Relaxed surfaces of LaIr2Ga2 (P4/nmm)

Miller indices refer to the conventional cell with roughly a = 4.3 Å, c = 10.1 Å. A slab's termination, or an adsorbate's site, needn't be the most stable one. Unless it was free, the lattice is the bulk crystal's, which may come from another functional.

A (001) slab (16 Ga, 16 Ir and 8 La atoms), relaxed in PBEsol with the first 22 atoms held:
40
Lattice="4.2693 0 0 0 8.5386 0 0 0 35.9932" pbc="T T F"
La 3.202 1.067 12.698
La 3.202 5.337 12.698
Ir 1.067 3.202 14.018
Ir 1.067 7.471 14.018
Ga 1.067 1.067 15.347
Ga 3.202 3.202 15.347
Ga 1.067 5.337 15.347
Ga 3.202 7.471 15.347
Ir 3.202 1.067 16.677
Ir 3.202 5.337 16.677
La 1.067 3.202 17.997
La 1.067 7.471 17.997
Ga 3.202 1.067 19.162
Ga 3.202 5.337 19.162
Ir 1.067 1.067 20.435
Ir 3.202 3.202 20.435
Ir 1.067 5.337 20.435
Ir 3.202 7.471 20.435
Ga 1.067 3.202 21.709
Ga 1.067 7.471 21.709
La 3.202 1.067 22.874
La 3.202 5.337 22.874
La 1.067 3.202 8.215
Ga 3.202 0.92 8.937
Ga 3.202 5.484 8.937
Ir 1.067 1.081 10.238
Ir 3.202 3.202 10.175
Ir 1.067 5.323 10.238
Ir 3.202 7.471 10.326
Ga 1.067 3.202 11.539
Ga 1.067 7.471 11.534
Ir 1.067 7.471 24.148
Ir 1.067 3.202 24.244
Ga 3.202 7.471 25.386
Ga 1.067 1.087 25.522
Ga 1.067 5.317 25.522
Ga 3.202 3.202 25.686
Ir 3.202 0.903 26.846
Ir 3.202 5.501 26.846
La 1.067 7.471 27.78

A (112) slab (16 Ga, 16 Ir and 8 La atoms), relaxed in PBEsol:
40
Lattice="6.0377 0 0 0 11.8329 0 0 0 24.7259" pbc="T T F"
Ga 0 10.333 7.866
Ir 0 4.83 8.151
Ga 1.418 2.818 8.298
Ga 4.62 2.818 8.298
La 3.019 5.935 8.537
La 3.019 11.623 8.563
Ir 1.756 8.836 8.741
Ir 4.281 8.836 8.741
Ir 0 0.814 8.78
Ga 0 7.12 9.101
Ir 3.019 3.268 10.162
Ga 3.019 9.295 10.832
Ga 1.412 1.389 10.851
Ga 4.625 1.389 10.851
La 0 4.451 10.889
Ir 1.525 7.263 11.129
Ir 4.513 7.263 11.129
La 0 10.21 11.152
Ga 3.019 5.302 11.647
Ir 3.019 11.536 11.8
Ir 0 1.347 12.925
Ga 0 7.581 13.079
La 3.019 2.673 13.574
Ir 1.494 5.621 13.597
Ir 4.544 5.621 13.597
La 3.019 8.432 13.837
Ga 0 3.588 13.894
Ga 1.606 11.494 13.875
Ga 4.431 11.494 13.875
Ir 0 9.615 14.564
Ga 3.019 5.763 15.625
Ir 3.019 0.236 15.946
Ir 1.263 4.047 15.984
Ir 4.775 4.047 15.984
La 0 1.26 16.163
La 0 6.948 16.189
Ga 1.601 10.066 16.428
Ga 4.436 10.066 16.428
Ir 3.019 8.054 16.575
Ga 3.019 2.55 16.859

A (103) slab (16 Ga, 16 Ir and 8 La atoms), relaxed in PBEsol:
40
Lattice="4.2693 0 0 0 16.3586 0 0 0 24.9356" pbc="T T F"
Ga 3.202 5.544 7.976
Ga 1.067 11.31 7.99
Ir 1.067 13.754 8.119
Ir 3.202 3.047 8.242
La 1.067 0.786 8.587
La 3.202 8.853 8.658
Ga 3.202 14.72 8.702
Ir 1.067 6.436 8.883
Ir 3.202 12.1 9.029
Ga 1.067 3.954 9.201
Ir 1.067 10.391 10.343
Ga 3.202 2.388 10.586
Ir 3.202 16.232 10.727
Ga 1.067 7.95 10.811
La 1.067 13.699 10.919
La 3.202 5.603 11.35
Ga 3.202 11.288 11.345
Ir 1.067 3.176 11.628
Ir 3.202 8.809 11.748
Ga 1.067 0.671 11.862
Ga 3.202 15.333 13.074
Ir 1.067 7.196 13.187
Ir 3.202 12.828 13.308
Ga 1.067 4.716 13.591
La 1.067 10.401 13.586
La 3.202 2.305 14.016
Ga 3.202 8.054 14.124
Ir 1.067 16.131 14.208
Ga 1.067 13.616 14.35
Ir 3.202 5.613 14.593
Ga 3.202 12.05 15.734
Ir 1.067 3.904 15.906
Ir 3.202 9.568 16.052
Ga 1.067 1.284 16.234
La 1.067 7.151 16.278
La 3.202 15.218 16.348
Ir 1.067 12.957 16.694
Ir 3.202 2.251 16.817
Ga 3.202 4.694 16.946
Ga 1.067 10.46 16.959

A (101) slab (12 Ga, 12 Ir and 6 La atoms), relaxed in PBEsol:
30
Lattice="4.2693 0 0 0 11.0358 0 0 0 27.3691" pbc="T T F"
La 3.202 6.052 8.159
Ga 3.202 2.656 8.789
Ir 1.067 8.021 9.016
Ga 3.202 9.315 8.963
Ir 1.067 3.867 9.234
Ir 3.202 0.491 10.142
Ga 1.067 6.013 10.411
Ga 1.067 1.731 10.589
Ir 3.202 7.275 10.824
La 1.067 9.585 11.54
La 3.202 4.124 11.771
Ga 3.202 0.909 12.613
Ir 1.067 6.522 12.799
Ir 1.067 2.131 13.13
Ga 3.202 7.757 13.259
Ga 1.067 4.405 14.11
Ir 3.202 10.031 14.239
Ir 3.202 5.64 14.57
Ga 1.067 0.218 14.757
La 1.067 8.038 15.598
La 3.202 2.577 15.829
Ir 1.067 4.887 16.545
Ga 3.202 10.431 16.78
Ga 3.202 6.149 16.958
Ir 1.067 0.635 17.227
Ir 3.202 8.295 18.135
Ga 1.067 2.847 18.406
Ir 3.202 4.141 18.354
Ga 1.067 9.506 18.581
La 1.067 6.11 19.21

A (213) slab (28 Ga, 28 Ir and 14 La atoms), relaxed in PBEsol:
70
Lattice="9.5464 0 0 -1.9093 11.6778 0 0 0 27.1835" pbc="T T F"
Ga 0.629 3.02 7.956
La 6.327 6.708 8.172
Ga 6.996 10.347 8.21
Ir -0.751 8.682 8.378
Ir 8.232 4.379 8.569
Ga 0.393 10.79 8.887
Ir 0.516 0.793 9.013
Ir 1.716 4.91 9.219
Ga -0.289 6.432 9.239
La 2.42 8.029 9.519
La 3.299 2.291 9.604
Ga 6.093 3.811 9.571
Ir 5.189 9.448 9.647
Ga 3.486 11.22 9.706
Ir 4.149 5.334 9.919
Ga 8.089 0.063 10.448
Ir 6.131 1.654 10.825
Ir 7.208 5.826 10.804
La -0.478 3.197 10.975
Ga 5.234 7.336 10.969
La -1.435 8.886 11.033
Ir 1.523 10.531 11.103
Ga 1.392 0.405 11.345
Ga 2.342 4.657 11.579
Ir 0.47 6.321 11.618
Ga 4.313 0.875 12.344
Ir 3.295 6.797 12.413
Ir 2.347 2.414 12.541
Ga 1.43 8.458 12.501
La 4.37 9.883 12.645
La 5.267 4.179 12.755
Ir 7.117 11.509 12.829
Ga 7.183 1.484 13.125
Ga 8.137 5.603 13.091
Ir 6.225 7.225 13.237
Ir -0.497 7.759 13.946
Ga 0.454 1.822 14.058
Ga 7.138 9.381 14.092
Ir 8.157 3.475 14.355
La 0.461 10.805 14.429
La 1.358 5.101 14.539
Ir 5.291 0.892 14.643
Ga 4.297 6.525 14.683
Ga 3.324 2.431 14.84
Ir 2.433 8.187 14.771
Ir 5.258 8.663 15.566
Ga 3.386 10.326 15.605
Ga 6.245 2.901 15.839
Ir 4.205 4.452 16.08
La 8.115 0.109 16.209
La 7.162 6.098 16.15
Ga 0.494 7.648 16.214
Ir 1.506 1.652 16.358
Ir -1.48 9.158 16.38
Ga -0.452 3.243 16.735
Ir 1.579 9.65 17.264
Ga 2.242 3.764 17.478
Ir 0.539 5.535 17.536
La 4.338 1.015 17.579
Ga -0.366 11.173 17.613
La 3.308 6.955 17.664
Ga 6.017 8.552 17.945
Ir 4.012 10.074 17.965
Ir 7.122 2.513 18.171
Ga 5.335 4.194 18.297
Ir 7.042 10.605 18.614
Ir 6.479 6.302 18.805
Ga 8.278 4.637 18.974
La -0.599 8.276 19.011
Ga 7.008 0.286 19.227

A (100) slab (12 Ga, 12 Ir and 6 La atoms), relaxed in PBEsol:
30
Lattice="4.2693 0 0 0 10.1766 0 0 0 26.3132" pbc="T T F"
Ga 1.067 1.12 7.594
Ga 3.202 4.79 7.737
Ir 1.067 3.567 7.961
La 1.067 7.94 7.987
Ir 3.202 10.141 8.082
Ir 3.202 6.385 9.7
La 3.202 2.373 9.862
Ga 1.067 5.029 9.944
Ga 3.202 8.81 10.115
Ir 1.067 10.123 10.052
Ga 3.202 5.117 11.911
Ir 3.202 0.028 12.134
Ga 1.067 1.359 12.122
La 1.067 7.637 12.113
Ir 1.067 3.839 12.189
Ir 3.202 6.337 14.124
La 3.202 2.54 14.2
Ga 3.202 8.818 14.192
Ir 1.067 10.148 14.179
Ga 1.067 5.059 14.402
Ga 1.067 1.367 16.198
Ir 3.202 0.054 16.261
Ga 3.202 5.147 16.37
La 1.067 7.803 16.451
Ir 1.067 3.792 16.613
Ir 1.067 0.036 18.231
La 3.202 2.237 18.326
Ir 3.202 6.61 18.352
Ga 1.067 5.387 18.576
Ga 3.202 9.057 18.72

A (302) slab (32 Ga, 32 Ir and 16 La atoms), relaxed in PBEsol:
80
Lattice="4.2693 0 0 0 31.7013 0 0 0 27.2893" pbc="T T F"
Ga 3.202 4.703 8.07
La 3.202 28.811 8.148
Ir 1.067 5.915 8.549
Ga 3.202 0.412 8.643
Ga 1.067 8.402 8.775
Ir 1.067 30.84 8.812
Ga 3.202 25.5 9.082
La 3.202 17.68 9.42
Ir 1.067 26.741 9.43
Ir 3.202 9.402 9.547
Ir 3.202 2.706 9.642
Ga 3.202 21.057 9.781
Ga 1.067 3.987 10.05
La 1.067 11.668 10.053
Ir 1.067 19.796 10.056
Ga 3.202 14.498 10.372
Ga 1.067 28.986 10.404
La 3.202 6.629 10.605
Ir 3.202 23.434 10.584
Ir 1.067 15.695 10.667
Ir 3.202 30.283 10.693
Ga 1.067 24.712 10.943
La 1.067 0.959 11.182
Ir 1.067 8.949 11.415
Ga 1.067 17.935 11.652
Ga 3.202 10.22 11.834
Ir 3.202 19.267 11.899
La 3.202 27.24 11.921
Ga 3.202 3.429 12.045
Ir 3.202 12.668 12.155
La 1.067 21.683 12.277
Ir 1.067 4.635 12.51
Ga 1.067 13.92 12.587
Ir 1.067 29.75 12.723
Ga 1.067 7.029 13.039
Ga 3.202 24.163 12.971
Ga 3.202 31.034 13.062
La 3.202 16.286 13.258
Ir 3.202 8.295 13.358
Ir 1.067 25.421 13.424
Ir 3.202 1.681 13.865
Ir 1.067 18.807 13.931
La 1.067 10.816 14.031
Ga 1.067 27.769 14.227
Ga 1.067 2.938 14.318
Ga 3.202 20.073 14.25
Ir 3.202 29.053 14.566
Ga 3.202 13.181 14.702
Ir 3.202 22.466 14.779
La 3.202 5.418 15.012
Ir 1.067 14.434 15.135
Ga 1.067 23.673 15.244
Ir 1.067 7.835 15.39
La 1.067 31.563 15.369
Ga 1.067 16.881 15.455
Ga 3.202 9.166 15.637
Ir 3.202 18.153 15.874
La 3.202 26.143 16.108
Ga 3.202 2.39 16.346
Ir 3.202 11.407 16.622
Ir 1.067 28.52 16.596
Ir 1.067 3.668 16.706
La 1.067 20.473 16.684
Ga 1.067 12.604 16.918
Ga 3.202 29.817 16.886
Ir 3.202 7.306 17.233
La 3.202 15.434 17.236
Ga 3.202 23.114 17.239
Ga 1.067 6.045 17.508
Ir 1.067 24.396 17.648
Ir 1.067 17.699 17.743
Ir 3.202 0.36 17.86
La 1.067 9.421 17.869
Ga 1.067 1.602 18.207
Ga 3.202 18.7 18.514
Ir 3.202 27.963 18.477
Ga 1.067 26.69 18.646
Ir 3.202 21.186 18.74
La 1.067 29.992 19.141
Ga 1.067 22.398 19.219

A (313) slab (36 Ga, 36 Ir and 18 La atoms), relaxed in PBEsol:
90
Lattice="11.0358 0 0 -1.6516 13.3993 0 0 0 27.4786" pbc="T T F"
Ga 8.729 3.391 7.936
La 4.926 12.218 8.14
Ir 8.292 1.085 8.618
Ga 1.553 5.599 8.561
Ga 1.167 12.174 8.67
Ir 0 3.772 8.758
Ir 3.699 0.989 9.161
Ga 8.091 12.544 9.159
La 4.585 8.117 9.325
Ga 6.053 1.612 9.434
Ga 1.553 2.061 9.616
Ir 6.691 10.549 9.642
Ir 7.113 3.888 9.728
La 9.517 5.944 9.799
Ga 0.99 8.458 9.793
Ir 2.448 10.424 9.786
Ir -0.728 13.118 10.061
La 4.174 3.952 10.319
Ga 7.623 8.368 10.353
Ir 6.521 6.16 10.711
Ir 2.309 6.547 10.687
Ir 5.707 13.105 10.772
La 9.652 1.997 10.939
Ga 4.616 10.85 10.895
Ga 0.147 10.929 10.95
Ga 0.924 4.371 11.098
Ir 9.944 8.758 11.206
La 2.551 13.257 11.52
Ir 6.549 2.149 11.897
Ga 7.814 4.343 12.046
Ga 4.422 6.658 12.025
Ir 5.69 8.83 11.961
La 7.979 11.209 12.109
Ir 2.105 2.44 12.211
Ga 0.318 6.947 12.26
Ga 0.954 0.2 12.476
La 2.576 9.253 12.664
Ir 10.102 4.841 12.768
Ga 7.796 0.312 13.108
Ir 5.629 4.787 13.13
Ga 4.426 2.579 13.168
Ir 4.898 11.519 13.225
Ir 0.458 11.573 13.42
La 8.035 7.155 13.46
Ga -0.69 9.365 13.654
Ga 0.164 2.813 13.825
La 2.475 5.023 14.018
Ir 10.052 0.605 14.058
Ir 5.613 0.659 14.254
Ir 4.881 7.391 14.348
Ga 6.084 9.598 14.31
Ga 2.715 11.866 14.37
Ir 0.409 7.337 14.71
La 7.935 2.924 14.815
Ga 9.557 11.978 15.003
Ga 10.193 5.23 15.219
Ir 8.406 9.738 15.268
La 2.531 0.968 15.37
Ga 2.696 7.835 15.432
Ir 4.821 3.347 15.518
Ga 6.089 5.519 15.453
Ir 3.962 10.029 15.582
La 6.307 12.321 15.958
Ir 0.566 3.419 16.273
Ga 9.587 7.807 16.38
Ga 10.363 1.249 16.529
La 0.858 10.181 16.54
Ga 5.895 1.327 16.584
Ir 3.152 12.472 16.706
Ir 8.201 5.631 16.792
Ir 3.99 6.018 16.768
Ga 2.887 3.81 17.126
La 6.336 8.226 17.159
Ir -1.449 12.459 17.417
Ir 8.062 1.754 17.692
Ga 9.521 3.719 17.686
La 0.994 6.234 17.679
Ir 3.82 1.628 17.836
Ir 3.398 8.289 17.75
Ga 8.957 10.116 17.862
Ga 4.457 10.566 18.044
La 5.925 4.061 18.153
Ir 6.811 11.189 18.317
Ga 0.768 13.033 18.32
Ir -0.525 8.406 18.721
Ga 9.343 0.004 18.809
Ga 8.958 6.578 18.918
Ir 2.219 11.092 18.86
La 3.933 13.359 19.338
Ga 1.781 8.786 19.543
